Relaxed crystal structures

AuAsO4 (C2/c), relaxed in r2SCANh:
{"group": "C2/c", "cell": {"a": 8.003, "b": 5.877, "c": 7.837, "beta": 96.28}, "sites": [["Au", "4c", 0.25, 0.25, 0], ["As", "4e", 0, 0.0648, 0.25], ["O", "8f", 0.0222, 0.2274, 0.0752], ["O", "8f", 0.1799, 0.0871, 0.7836]]}

LuAsO4 (I41/amd), relaxed in r2SCANh:
{"group": "I4_1/amd", "origin": 2, "cell": {"a": 6.946, "c": 6.223}, "sites": [["Lu", "4a", 0, 0.75, 0.125], ["As", "4b", 0, 0.25, 0.375], ["O", "16h", 0, 0.4327, 0.1983]]}

LaTaO4 (Cmc21), relaxed in r2SCANh:
{"group": "Cmc2_1", "cell": {"a": 3.944, "b": 14.685, "c": 5.642}, "sites": [["La", "4a", 0, 0.8288, 0.46], ["Ta", "4a", 0, 0.4149, 0.0072], ["O", "4a", 0, 0.3369, 0.7406], ["O", "4a", 0, 0.3012, 0.2131], ["O", "4a", 0, 0.4693, 0.3498], ["O", "4a", 0, 0.9136, 0.0402]]}

BiTaO4 (Cmc21), relaxed in r2SCANh:
{"group": "Cmc2_1", "cell": {"a": 3.914, "b": 15.099, "c": 5.597}, "sites": [["Bi", "4a", 0, 0.8073, 0.45], ["Ta", "4a", 0, 0.4167, -0.0206], ["O", "4a", 0, 0.3204, 0.7363], ["O", "4a", 0, 0.304, 0.2087], ["O", "4a", 0, 0.4828, 0.2824], ["O", "4a", 0, 0.9062, -0.0032]]}

LuTaO4 (Pnc2), relaxed in r2SCANh:
{"group": "Pnc2", "cell": {"a": 5.228, "b": 4.982, "c": 5.704}, "sites": [["Ta", "2a", 0, 0, 0.178], ["Lu", "2b", 0.5, 0, 0.7916], ["O", "4c", 0.1579, 0.2486, 0.3862], ["O", "4c", 0.3019, 0.6962, 0.5925]]}

LuTaO4 (P21212), relaxed in r2SCANh:
{"group": "P2_12_12", "cell": {"a": 4.82, "b": 5.263, "c": 5.895}, "sites": [["Ta", "2a", 0, 0, 0.9086], ["Lu", "2b", 0, 0.5, 0.5774], ["O", "4c", 0.2597, 0.1836, 0.1169], ["O", "4c", 0.7128, 0.346, 0.3393]]}

InTaO4 (Pnc2), relaxed in r2SCANh:
{"group": "Pnc2", "cell": {"a": 5.223, "b": 4.793, "c": 5.755}, "sites": [["Ta", "2a", 0, 0, 0.178], ["In", "2b", 0.5, 0, 0.8156], ["O", "4c", 0.1519, 0.2594, 0.3845], ["O", "4c", 0.3079, 0.7095, 0.6036]]}

BiTaO4 (Pnc2), relaxed in r2SCANh:
{"group": "Pnc2", "cell": {"a": 5.418, "b": 5.295, "c": 5.696}, "sites": [["Ta", "2a", 0, 0, 0.178], ["Bi", "2b", 0.5, 0, 0.7805], ["O", "4c", 0.1425, 0.2419, 0.3837], ["O", "4c", 0.298, 0.6635, 0.5829]]}

HfSnO4 (Pnc2), relaxed in r2SCANh:
{"group": "Pnc2", "cell": {"a": 5.208, "b": 4.846, "c": 5.694}, "sites": [["Hf", "2a", 0, 0, 0.178], ["Sn", "2b", 0.5, 0, 0.8247], ["O", "4c", 0.1729, 0.2807, 0.3852], ["O", "4c", 0.3269, 0.7325, 0.5979]]}

HgWO4 (P-421m), relaxed in r2SCANh:
{"group": "P-42_1m", "cell": {"a": 4.808, "c": 6.916}, "sites": [["Hg", "2a", 0, 0, 0], ["W", "2c", 0, 0.5, 0.3927], ["O", "4e", 0.1897, 0.6897, 0.1947], ["O", "4e", 0.2267, 0.7267, 0.5763]]}

PbWO4 (Cmc21), relaxed in r2SCANh:
{"group": "Cmc2_1", "cell": {"a": 3.854, "b": 14.777, "c": 5.819}, "sites": [["Pb", "4a", 0, 0.8239, 0.45], ["W", "4a", 0, 0.4141, 0.9833], ["O", "4a", 0, 0.3345, 0.7508], ["O", "4a", 0, 0.311, 0.1879], ["O", "4a", 0, 0.4848, 0.2943], ["O", "4a", 0, 0.9196, 0.0107]]}

HfSnO4 (P21212), relaxed in r2SCANh:
{"group": "P2_12_12", "cell": {"a": 4.845, "b": 5.19, "c": 5.71}, "sites": [["Hf", "2a", 0, 0, 0.0689], ["Sn", "2b", 0, 0.5, 0.4253], ["O", "4c", 0.2215, 0.3283, 0.1466], ["O", "4c", 0.2318, 0.8258, 0.3547]]}
